Relaxed surfaces of AcGaIrSn2 (P4/nmm)

Miller indices refer to the conventional cell with roughly a = 4.7 Å, c = 11.1 Å. A slab's termination, or an adsorbate's site, needn't be the most stable one. Unless it was free, the lattice is the bulk crystal's, which may come from another functional.

A (112) slab with C added as an adsorbate (6 Ac, 1 C, 6 Ga, 6 Ir and 12 Sn atoms), relaxed in RPBE with the first 18 atoms held:
31
Lattice="6.7373 0 0 0 13.0385 0 0 0 23.0651" pbc="T T F"
Sn 0 11.516 6.719
Ir 0 4.877 7.188
Ga 2.008 9.442 7.17
Ga 4.73 9.442 7.17
Sn 1.633 2.738 7.317
Sn 5.104 2.738 7.317
Ac 3.369 5.824 7.49
Sn 0 7.457 7.636
Ac 3.369 12.7 7.762
Ir 0 0.693 8.172
Ir 3.369 3.293 9.511
Sn 3.369 9.949 9.753
Ac 0 4.551 10.066
Sn 1.62 1.297 10.283
Sn 5.117 1.297 10.283
Ga 1.496 7.816 10.283
Ga 5.242 7.816 10.283
Ac 0 11.082 10.5
Sn 3.365 5.662 10.818
Ir 3.378 12.328 11.019
Ir 6.72 1.784 12.414
Ac 3.387 2.903 12.819
Sn 6.681 8.081 12.851
Sn 1.678 12.845 13.192
Ac 3.433 9.639 13.254
Sn 5.088 12.804 13.291
Ga 1.95 6.137 13.356
Ga 4.701 6.107 13.406
Ir 0.056 10.641 13.734
Sn 6.733 4.032 13.817
C 1.302 9.998 14.804

A (112) slab with C added as an adsorbate (6 Ac, 1 C, 6 Ga, 6 Ir and 12 Sn atoms), relaxed in RPBE with the first 18 atoms held:
31
Lattice="6.7373 0 0 0 13.0385 0 0 0 23.0651" pbc="T T F"
Sn 0 11.516 6.719
Ir 0 4.877 7.188
Ga 2.008 9.442 7.17
Ga 4.73 9.442 7.17
Sn 1.633 2.738 7.317
Sn 5.104 2.738 7.317
Ac 3.369 5.824 7.49
Sn 0 7.457 7.636
Ac 3.369 12.7 7.762
Ir 0 0.693 8.172
Ir 3.369 3.293 9.511
Sn 3.369 9.949 9.753
Ac 0 4.551 10.066
Sn 1.62 1.297 10.283
Sn 5.117 1.297 10.283
Ga 1.496 7.816 10.283
Ga 5.242 7.816 10.283
Ac 0 11.082 10.5
Sn 3.369 5.662 10.814
Ir 3.369 12.305 11.045
Ir 0 1.785 12.406
Ac 3.369 2.898 12.829
Sn 0 8.153 12.881
Ac 3.369 9.735 13.154
Sn 1.67 12.841 13.282
Sn 5.068 12.841 13.282
Ga 1.985 6.15 13.354
Ga 4.752 6.15 13.354
Sn 0 4.038 13.817
Ir 0 10.673 13.886
C 0 10.384 15.574

A (112) slab (6 Ac, 6 Ga, 6 Ir and 12 Sn atoms), relaxed in RPBE with the first 18 atoms held:
30
Lattice="6.7373 0 0 0 13.0385 0 0 0 23.0651" pbc="T T F"
Sn 0 11.516 6.719
Ir 0 4.877 7.188
Ga 2.008 9.442 7.17
Ga 4.73 9.442 7.17
Sn 1.633 2.738 7.317
Sn 5.104 2.738 7.317
Ac 3.369 5.824 7.49
Sn 0 7.457 7.636
Ac 3.369 12.7 7.762
Ir 0 0.693 8.172
Ir 3.369 3.293 9.511
Sn 3.369 9.949 9.753
Ac 0 4.551 10.066
Sn 1.62 1.297 10.283
Sn 5.117 1.297 10.283
Ga 1.496 7.816 10.283
Ga 5.242 7.816 10.283
Ac 0 11.082 10.5
Sn 3.369 5.681 10.812
Ir 3.369 12.342 11.056
Ir 6.735 1.885 12.393
Ac 3.369 2.934 12.8
Sn 6.729 8.185 12.922
Ac 3.357 9.79 13.08
Sn 1.64 12.891 13.254
Sn 5.1 12.884 13.253
Ga 1.987 6.192 13.375
Ga 4.737 6.192 13.386
Ir 0.007 10.758 13.38
Sn 6.735 4.09 13.857

A (112) slab with CH3 added as an adsorbate (6 Ac, 1 C, 6 Ga, 3 H, 6 Ir and 12 Sn atoms), relaxed in RPBE with the first 18 atoms held:
34
Lattice="6.7373 0 0 0 13.0385 0 0 0 23.0651" pbc="T T F"
Sn 0 11.516 6.719
Ir 0 4.877 7.188
Ga 2.008 9.442 7.17
Ga 4.73 9.442 7.17
Sn 1.633 2.738 7.317
Sn 5.104 2.738 7.317
Ac 3.369 5.824 7.49
Sn 0 7.457 7.636
Ac 3.369 12.7 7.762
Ir 0 0.693 8.172
Ir 3.369 3.293 9.511
Sn 3.369 9.949 9.753
Ac 0 4.551 10.066
Sn 1.62 1.297 10.283
Sn 5.117 1.297 10.283
Ga 1.496 7.816 10.283
Ga 5.242 7.816 10.283
Ac 0 11.082 10.5
Sn 3.364 5.702 10.789
Ir 3.362 12.342 11.059
Ir 0.017 1.9 12.392
Ac 3.356 2.938 12.739
Sn 0.102 8.22 12.944
Ac 3.49 9.815 13.076
Sn 1.615 12.884 13.239
Ga 4.76 6.28 13.322
Sn 5.094 12.955 13.251
Ga 2.087 6.228 13.389
Ir 6.656 10.783 13.379
Sn 0.011 4.158 13.812
C 6.686 4.068 16.048
H 0.825 3.51 16.403
H 5.774 3.539 16.356
H 6.691 5.08 16.469

A (112) slab with CH3 added as an adsorbate (6 Ac, 1 C, 6 Ga, 3 H, 6 Ir and 12 Sn atoms), relaxed in RPBE with the first 18 atoms held:
34
Lattice="6.7373 0 0 0 13.0385 0 0 0 23.0651" pbc="T T F"
Sn 0 11.516 6.719
Ir 0 4.877 7.188
Ga 2.008 9.442 7.17
Ga 4.73 9.442 7.17
Sn 1.633 2.738 7.317
Sn 5.104 2.738 7.317
Ac 3.369 5.824 7.49
Sn 0 7.457 7.636
Ac 3.369 12.7 7.762
Ir 0 0.693 8.172
Ir 3.369 3.293 9.511
Sn 3.369 9.949 9.753
Ac 0 4.551 10.066
Sn 1.62 1.297 10.283
Sn 5.117 1.297 10.283
Ga 1.496 7.816 10.283
Ga 5.242 7.816 10.283
Ac 0 11.082 10.5
Sn 3.375 5.673 10.812
Ir 3.365 12.331 11.027
Ir 0.01 1.856 12.396
Ac 3.283 2.921 12.816
Sn 0.108 8.221 12.889
Ac 3.488 9.728 13.138
Sn 5.041 12.919 13.178
Ga 4.782 6.226 13.344
Sn 1.569 12.751 13.26
Ga 2.011 6.14 13.385
Ir 6.463 10.721 13.704
Sn 6.687 4.087 13.836
H 4.937 8.982 15.418
C 5.268 10.045 15.384
H 4.404 10.679 15.677
H 5.984 10.139 16.217
